Relaxed surfaces of AgAsSeK4 (R3m)

Miller indices refer to the conventional cell with roughly a = 5.8 Å, c = 27.3 Å. A slab's termination, or an adsorbate's site, needn't be the most stable one. Unless it was free, the lattice is the bulk crystal's, which may come from another functional.

A (0001) slab (2 Ag, 2 As, 8 K and 2 Se atoms), relaxed in r2SCAN+rVV10 with the first 6 atoms held:
14
Lattice="5.5726 0 0 -2.7863 4.8261 0 0 0 31.776" pbc="T T F"
K 0 0 12.885
As 0 3.217 13.792
K 2.786 1.609 14.765
K 0 3.217 17.011
Se 2.786 1.609 18.077
K 0 0 19.347
K 0 0 7.934
Se 0 3.217 8.823
K 2.786 1.609 10.246
Ag 0 3.217 11.369
Ag 2.786 1.609 20.616
K 0 3.217 22.124
As 2.786 1.609 23.036
K 0 0 24.072

A (10-14) slab (4 Ag, 4 As, 16 K and 4 Se atoms), relaxed in r2SCAN+rVV10 with the first 14 atoms held:
28
Lattice="5.5726 0 0 0 11.2528 0 0 0 31.6607" pbc="T T F"
K 0 8.385 12.003
As 0 1.988 12.54
K 2.786 3.706 13.304
Ag 0 0.002 13.924
K 2.786 7.389 14.658
Se 0 9.183 15.369
K 0 3.084 15.698
K 2.786 11.144 15.962
As 2.786 4.747 16.499
K 0 6.465 17.263
Ag 2.786 2.762 17.884
K 0 10.148 18.617
Se 2.786 0.69 19.328
K 2.786 5.843 19.657
K 0 8.791 7.53
As 2.786 10.283 8.555
K 0 0.723 9.266
Ag 2.786 8.347 10.002
K 0 4.799 10.879
Se 2.786 6.399 11.621
K 2.786 0.266 11.688
K 0 2.675 19.772
As 0 7.607 20.575
K 2.786 9.182 21.245
Ag 0 5.518 21.775
K 2.786 1.758 22.419
Se 0 3.346 23.055
K 2.786 5.248 23.644
